Relaxed structures: I4/m Ti5Te4(100) on I4/m Nb5Te4(100)

1 cell of Ti5Te4(100) on 1 of Nb5Te4(100), with [001] along [001]; the film is strained by +1.8% and −1.4% in the plane and −0.5% along its normal. The learned potential PET-MAD placed the film on the substrate, for up to three pairs of terminations. DFT then relaxed up to 6 Å on each side of the interface, with the rest of the substrate held and the rest of the film rigid, and the same atoms of each slab alone.

The interface (15 Nb, 24 Te and 15 Ti atoms), relaxed in r2SCAN+rVV10:
54
Lattice="3.6846 0 0 0 10.3364 0 0 0 44.8" pbc="T T F"
Te 0.001 9.508 6.529
Nb 1.839 0.827 8.088
Nb 1.842 8.684 8.635
Te 0 2.81 9.144
Nb 3.684 0.001 10.063
Te 3.683 7.383 10.425
Nb 1.843 1.941 11.158
Nb 1.843 9.048 11.862
Te 1.843 4.548 12.125
Te 0 0.628 12.876
Nb 0 6.403 13.15
Nb 0 3.223 13.86
Te 1.842 8.117 14.467
Nb 1.842 5.168 15.095
Te 1.842 2.219 15.723
Nb 0 7.113 16.33
Nb 0 3.933 17.04
Te 0.002 9.718 17.298
Te 1.843 5.8 18.051
Nb 1.844 1.264 18.308
Nb 1.844 8.406 18.997
Te 0.002 2.956 19.652
Nb 0.002 10.328 20.244
Te 0.002 7.354 20.869
Nb 1.844 1.9 21.52
Nb 1.844 9.082 22.125
Te 1.845 4.553 22.524
Te 0.002 0.585 23.23
Ti 0.003 6.428 23.413
Ti 0.003 3.178 24.023
Te 1.845 8.008 24.743
Ti 1.846 5.175 25.343
Te 1.845 2.339 25.934
Ti 0.003 7.12 26.595
Ti 0.004 3.924 27.226
Te 0.003 9.739 27.522
Te 1.846 5.784 28.174
Ti 1.845 1.241 28.466
Ti 1.846 8.417 29.106
Te 0.004 2.842 29.777
Ti 0.003 10.332 30.371
Te 0.004 7.483 30.965
Ti 1.849 1.917 31.635
Ti 1.846 9.085 32.275
Te 1.843 4.563 32.555
Te 0.004 0.595 33.206
Ti 0.003 6.461 33.529
Ti 0.002 3.198 34.144
Te 1.844 8.094 34.866
Ti 1.846 5.153 35.38
Te 1.844 2.288 36.071
Ti 0.001 6.854 36.528
Ti 0 4.078 37.133
Te 1.844 5.784 38.318

The slab of I4/m Nb5Te4(100) alone (15 Nb and 12 Te atoms), relaxed in r2SCAN+rVV10:
27
Lattice="3.6846 0 0 0 10.3364 0 0 0 30.24" pbc="T T F"
Te 0.001 9.508 6.572
Nb 1.839 0.827 8.131
Nb 1.842 8.684 8.678
Te 0 2.81 9.187
Nb 3.684 0.001 10.106
Te 3.683 7.383 10.469
Nb 1.843 1.941 11.202
Nb 1.843 9.048 11.905
Te 1.843 4.548 12.168
Te 0 0.628 12.919
Nb 0 6.403 13.193
Nb 0 3.223 13.903
Te 1.842 8.117 14.51
Nb 1.842 5.168 15.138
Te 1.842 2.219 15.766
Nb 0 7.113 16.373
Nb 0 3.933 17.083
Te 0 9.744 17.282
Te 1.842 5.819 18.102
Nb 1.843 1.313 18.358
Nb 1.842 8.421 19.02
Te 0 2.98 19.794
Nb 0 0.015 20.165
Te 3.684 7.526 21.052
Nb 1.843 1.634 21.59
Nb 1.841 9.52 22.121
Te 0 0.809 23.637

The strained slab of I4/m Ti5Te4(100) alone (12 Te and 15 Ti atoms), relaxed in r2SCAN+rVV10:
27
Lattice="3.6846 0 0 0 10.3364 0 0 0 30.24" pbc="T T F"
Te 1.85 4.526 7.214
Ti 0.007 6.23 8.347
Ti 0.008 3.47 9.015
Te 1.85 8.013 9.408
Ti 1.851 5.163 10.103
Te 1.85 2.233 10.63
Ti 0.008 7.151 11.338
Ti 0.008 3.863 11.939
Te 0.008 9.732 12.283
Te 1.85 5.782 12.895
Ti 1.85 1.236 13.214
Ti 1.851 8.412 13.855
Te 0.01 2.837 14.525
Ti 0.008 10.328 15.119
Te 0.009 7.479 15.714
Ti 1.855 1.912 16.383
Ti 1.852 9.08 17.024
Te 1.849 4.558 17.303
Te 0.01 0.591 17.954
Ti 0.008 6.456 18.278
Ti 0.007 3.193 18.893
Te 1.849 8.089 19.614
Ti 1.852 5.149 20.129
Te 1.849 2.283 20.82
Ti 0.006 6.849 21.276
Ti 0.005 4.073 21.881
Te 1.85 5.779 23.067
